Relaxed point defects in Pr5As2O10Cl (C2/m)

Each is one defect in a periodic cell, named by the atoms that it adds and removes. Nearby atoms may have rearranged, and its site needn't be the most stable one. Unless it was free, the lattice is the bulk crystal's, which may come from another functional.

As in place of one Cl atom (As9Cl3O40Pr20, charge +1, atomic moments summing to 0.6 μB), loosely relaxed in r2SCAN:
72
Lattice="4.1287 -5.7384 -8.1793 4.1287 5.7384 -8.1793 8.4781 0 8.1473" pbc="T T T"
As 9.315 0.031 -13.181
O 11.086 -0.007 -13.132
Pr 11.576 0.009 -10.618
Pr 5.351 2.89 -10.46
O 9.613 -1.507 -10.223
O 9.637 1.545 -10.199
Pr 7.822 0.038 -9.22
O 6.022 -4.291 -8.885
O 5.976 -1.448 -8.873
O 12.255 -1.426 -8.945
O 12.269 1.43 -8.919
O 5.979 1.491 -8.753
O 6.03 4.3 -8.764
Pr 10.421 -2.865 -8.199
Pr 4.132 0.012 -8.161
Pr 10.435 2.853 -8.194
O 8.56 -1.414 -7.516
O 8.574 1.411 -7.468
Pr 13.027 -0.019 -7.212
Pr 6.729 -2.869 -7.111
Pr 6.741 2.874 -6.994
O 4.903 -4.377 -6.182
O 11.218 -1.549 -6.178
O 4.932 -1.317 -6.16
O 11.171 1.445 -6.159
O 4.848 1.348 -6.121
O 4.847 4.423 -6.133
Pr 2.99 -2.832 -5.818
Pr 9.205 -0.057 -5.774
As 11.55 -2.871 -5.008
As 5.208 0.013 -4.972
As 11.529 2.687 -4.968
O 13.328 -2.834 -4.927
O 6.975 0.089 -4.938
O 13.453 2.219 -4.782
Cl 8.344 -2.827 -4.256
As 14.135 0.434 -4.301
Cl 8.461 2.927 -4.182
O 3.379 2.986 -3.312
O 3.418 -2.852 -3.209
As 5.179 -2.855 -3.181
O 9.724 0.004 -3.238
As 11.496 0.024 -3.171
As 5.161 2.906 -3.207
Pr 13.793 -2.883 -2.403
Pr 7.46 0.01 -2.422
O 11.839 -1.329 -2.069
O 11.842 4.412 -2.09
O 11.848 -4.392 -2.047
O 5.519 -1.528 -2.007
O 11.804 1.352 -2.018
O 5.451 1.561 -2.042
Pr 10.004 -2.864 -1.126
Pr 9.995 2.872 -1.149
Pr 3.752 -0.022 -1.002
O 8.138 -1.406 -0.719
O 8.13 1.428 -0.749
Pr 12.602 -5.727 -0.038
O 10.751 -4.253 0.611
O 10.736 -1.459 0.632
O 10.715 1.46 0.623
O 10.743 4.274 0.588
O 4.456 1.4 0.726
O 4.518 -1.415 0.763
Pr 8.894 0.019 1.012
O 7.113 1.521 2.004
O 7.299 -1.678 2.11
Pr 11.382 2.867 2.317
Pr 5.122 0.02 2.452
Cl 10.42 -0.236 3.821
As 7.351 0.031 4.961
O 5.577 0.054 4.987

As in place of one Cl atom (As9Cl3O40Pr20, charge -3, atomic moments summing to 0.6 μB), loosely relaxed in r2SCAN:
72
Lattice="4.1287 -5.7384 -8.1793 4.1287 5.7384 -8.1793 8.4781 0 8.1473" pbc="T T T"
As 9.336 0.05 -13.197
Pr 11.608 -0.039 -10.643
Pr 5.373 2.835 -10.593
O 9.609 -1.54 -10.177
O 9.624 1.501 -10.211
Pr 7.89 -0.034 -9.115
O 12.316 -1.532 -9.047
O 12.262 1.348 -8.977
O 5.972 4.25 -8.857
O 5.983 -4.305 -8.821
O 6.126 -1.513 -8.796
O 6.064 1.434 -8.82
Pr 10.451 2.852 -8.202
Pr 10.416 -2.86 -8.144
O 8.636 1.415 -7.379
O 8.62 -1.425 -7.314
Pr 13.065 -0.097 -7.273
Pr 6.731 -2.897 -7.06
Pr 6.728 2.833 -7.095
O 11.323 1.565 -6.287
O 4.803 -4.41 -6.195
O 11.327 -1.551 -6.168
O 4.856 1.332 -6.154
O 4.902 -1.367 -6.132
O 4.952 4.413 -6.148
Pr 9.348 0.103 -5.541
O 6.966 -5.409 -5.004
As 11.591 -2.897 -4.989
As 5.224 0.004 -5
O 6.981 0.077 -4.978
As 11.549 2.838 -5.02
Cl 8.213 3.263 -4.463
As 14.435 0.02 -4.093
Cl 8.525 -2.54 -3.889
Cl 2.085 -0.017 -3.777
As 12.118 0.271 -3.635
O 3.474 -2.817 -3.29
O 3.453 2.828 -3.312
As 5.227 -2.894 -3.208
O 9.33 0.797 -3.217
As 5.195 2.867 -3.198
Pr 13.78 -2.881 -2.425
Pr 7.476 0.01 -2.355
O 11.834 -4.525 -2.097
O 12.04 1.265 -2.074
O 11.776 4.301 -2.138
O 5.512 -1.577 -2.042
O 5.511 1.541 -2.017
O 11.978 -1.696 -1.711
Pr 9.985 2.549 -1.328
Pr 10.08 -2.832 -1.1
Pr 3.684 -0.004 -1.114
O 8.19 -1.434 -0.635
O 8.072 1.367 -0.543
Pr 12.596 -0.128 -0.124
Pr 12.59 5.689 -0.096
O 10.781 4.206 0.546
O 10.735 -4.316 0.604
O 4.414 -1.418 0.595
O 4.434 1.408 0.64
O 10.738 1.374 0.562
O 10.694 -1.454 0.774
Pr 8.864 -0.045 1.163
O 6.962 -1.536 1.978
O 6.935 1.532 2.075
Pr 5.071 -0.04 2.346
Pr 11.383 2.844 2.276
Pr 11.357 -2.929 2.379
O 9.198 2.526 3.094
O 9.148 -2.539 3.161
As 7.351 -0.077 4.903
O 5.575 0.041 4.856
